Relaxed crystal structures

Yb2Zn3Ge3 (C2/m), relaxed in r2SCAN:
{"group": "C2/m", "cell": {"a": 15.644, "b": 4.26, "c": 11.407, "beta": 126.19}, "sites": [["Yb", "4i", 0.0665, 0, 0.4119], ["Yb", "4i", 0.2374, 0, 0.8315], ["Zn", "4i", 0.0775, 0, 0.1419], ["Zn", "4i", 0.2665, 0, 0.4001], ["Zn", "4i", 0.4392, 0, 0.1719], ["Ge", "4i", 0.1205, 0, 0.9641], ["Ge", "4i", 0.3463, 0, 0.6793], ["Ge", "4i", 0.4145, 0, 0.3752]]}

Yb5Ge3 (P63/mcm), relaxed in r2SCAN:
{"group": "P6_3/mcm", "cell": {"a": 8.557, "c": 6.514}, "sites": [["Yb", "4d", "1/3", "2/3", 0], ["Yb", "6g", 0.2739, 0, 0.25], ["Ge", "6g", 0.622, 0, 0.25]]}

Yb2InGe2 (P4/mbm), relaxed in r2SCAN:
{"group": "P4/mbm", "cell": {"a": 7.266, "c": 4.288}, "sites": [["Yb", "4h", 0.3246, 0.8246, 0.5], ["In", "2a", 0, 0, 0], ["Ge", "4g", 0.1219, 0.6219, 0]]}

Yb2Ta3Ge4 (P21/c), relaxed in r2SCAN:
{"group": "P2_1/c", "cell": {"a": 7.108, "b": 7.112, "c": 6.951, "beta": 109.5}, "sites": [["Yb", "4e", 0.3177, 0.1672, 0.4407], ["Ta", "2a", 0, 0, 0], ["Ta", "4e", 0.2416, 0.8222, 0.7524], ["Ge", "4e", 0.4152, 0.9643, 0.1397], ["Ge", "4e", 1.0148, 0.1325, 0.636]]}

YbUTa3Ge4 (P21), relaxed in r2SCAN:
{"group": "P2_1", "cell": {"a": 7.15, "b": 7.13, "c": 7.002, "beta": 109.86}, "sites": [["Yb", "2a", 0.315, 0.1672, 0.1907], ["U", "2a", 0.6841, 0.8331, 0.3088], ["Ta", "2a", -0.0012, 0.0013, 0.7436], ["Ta", "2a", 0.2425, 0.8212, 0.503], ["Ta", "2a", 0.7518, 0.1719, 0.9963], ["Ge", "2a", 0.4117, 0.9593, 0.8908], ["Ge", "2a", 0.5847, 0.0356, 0.611], ["Ge", "2a", 0.012, 0.1308, 0.3802], ["Ge", "2a", 0.9912, 0.8661, 0.1106]]}

YbUTa3Ge4 (P21), no spin, relaxed in r2SCAN:
{"group": "P2_1", "cell": {"a": 7.118, "b": 7.088, "c": 6.973, "beta": 110.06}, "sites": [["Yb", "2a", 0.314, 0.1672, 0.1927], ["U", "2a", 0.687, 0.829, 0.3108], ["Ta", "2a", -0.0002, 0.0002, 0.7423], ["Ta", "2a", 0.2452, 0.8224, 0.5046], ["Ta", "2a", 0.7481, 0.1708, 0.995], ["Ge", "2a", 0.4141, 0.9593, 0.8954], ["Ge", "2a", 0.5817, 0.0369, 0.6065], ["Ge", "2a", 0.009, 0.1288, 0.3798], ["Ge", "2a", 0.9911, 0.8646, 0.1105]]}

YbHfTa3Ge4 (P21), relaxed in r2SCAN:
{"group": "P2_1", "cell": {"a": 7.017, "b": 7.011, "c": 6.876, "beta": 109.7}, "sites": [["Yb", "2a", 0.3167, 0.1672, 0.1942], ["Hf", "2a", 0.6907, 0.8246, 0.307], ["Ta", "2a", 0.0018, 0.0009, 0.7478], ["Ta", "2a", 0.2457, 0.8222, 0.5051], ["Ta", "2a", 0.7512, 0.1756, 0.9937], ["Ge", "2a", 0.4199, 0.9645, 0.8973], ["Ge", "2a", 0.5825, 0.031, 0.5997], ["Ge", "2a", 0.0133, 0.1305, 0.3835], ["Ge", "2a", 0.9857, 0.8674, 0.1139]]}

YbHfTa3Ge4 (P-1), no spin, relaxed in r2SCAN:
{"group": "P-1", "cell": {"a": 7.015, "b": 7.008, "c": 6.889, "alpha": 89.57, "beta": 109.8, "gamma": 89.71}, "sites": [["Yb", "2i", 0.3171, 0.17, 0.4448], ["Hf", "2i", 0.3131, 0.3313, 0.9433], ["Ta", "1a", 0, 0, 0], ["Ta", "1g", 0, 0.5, 0.5], ["Ta", "2i", 0.249, 0.8197, 0.7609], ["Ta", "2i", 0.2445, 0.6739, 0.2501], ["Ge", "2i", 0.419, 0.9662, 0.1444], ["Ge", "2i", 0.4187, 0.5324, 0.6524], ["Ge", "2i", 0.0136, 0.1322, 0.6353], ["Ge", "2i", 0.0164, 0.3682, 0.1357]]}

YbTa4Ge4 (P-1), relaxed in r2SCAN:
{"group": "P-1", "cell": {"a": 6.954, "b": 6.959, "c": 6.848, "alpha": 89.53, "beta": 109.94, "gamma": 89.65}, "sites": [["Yb", "2i", 0.3177, 0.1693, 0.446], ["Ta", "2i", 0.3198, 0.3375, 0.9508], ["Ta", "1a", 0, 0, 0], ["Ta", "1g", 0, 0.5, 0.5], ["Ta", "2i", 0.2512, 0.8181, 0.7626], ["Ta", "2i", 0.2453, 0.6721, 0.2478], ["Ge", "2i", 0.4209, 0.9672, 0.1455], ["Ge", "2i", 0.4186, 0.5294, 0.656], ["Ge", "2i", 0.0171, 0.134, 0.6388], ["Ge", "2i", 0.0185, 0.3679, 0.1354]]}

Yb2Ta2WGe4 (P21/c), relaxed in r2SCAN:
{"group": "P2_1/c", "cell": {"a": 7.054, "b": 7.053, "c": 6.89, "beta": 109.4}, "sites": [["Yb", "4e", 0.3145, 0.1681, 0.4412], ["W", "2a", 0, 0, 0], ["Ta", "4e", 0.2426, 0.8217, 0.7518], ["Ge", "4e", 0.416, 0.9644, 0.1419], ["Ge", "4e", 1.0145, 0.1315, 0.6379]]}

YbHfTa2Ge2 (P4mm), relaxed in r2SCAN:
{"group": "P4mm", "cell": {"a": 3.937, "c": 7.554}, "sites": [["Ta", "2c", 0.5, 0, 0], ["Ge", "1a", 0, 0, 0.2573], ["Yb", "1b", 0.5, 0.5, 0.3647], ["Ge", "1b", 0.5, 0.5, 0.7426], ["Hf", "1a", 0, 0, 0.6628]]}

YbHf2Ta3Ge3 (P4/nmm), relaxed in r2SCAN:
{"group": "P4/nmm", "origin": 2, "cell": {"a": 3.891, "c": 22.724}, "sites": [["Ta", "2a", 0.75, 0.25, 0], ["Ta", "4f", 0.75, 0.25, 0.3242], ["Ge", "2c", 0.25, 0.25, 0.0862], ["Hf", "2c", 0.25, 0.25, 0.2088], ["Ge", "2c", 0.25, 0.25, 0.4097], ["Yb", "2c", 0.25, 0.25, 0.5516], ["Ge", "2c", 0.25, 0.25, 0.762], ["Hf", "2c", 0.25, 0.25, 0.8834]]}

YbHf2Ta3Ge3 (I4/mmm), relaxed in r2SCAN:
{"group": "I4/mmm", "cell": {"a": 3.895, "c": 45.242}, "sites": [["Ta", "4c", 0, 0.5, 0], ["Ta", "8g", 0, 0.5, 0.162], ["Ge", "4e", 0, 0, 0.0438], ["Hf", "4e", 0, 0, 0.1047], ["Yb", "4e", 0, 0, 0.2233], ["Ge", "4e", 0, 0, 0.2943], ["Ge", "4e", 0, 0, 0.382], ["Hf", "4e", 0, 0, 0.4432]]}

HfTaGe (P4/nmm), relaxed in r2SCAN:
{"group": "P4/nmm", "origin": 2, "cell": {"a": 3.832, "c": 7.45}, "sites": [["Ta", "2a", 0.75, 0.25, 0], ["Ge", "2c", 0.25, 0.25, 0.2648], ["Hf", "2c", 0.25, 0.25, 0.6376]]}
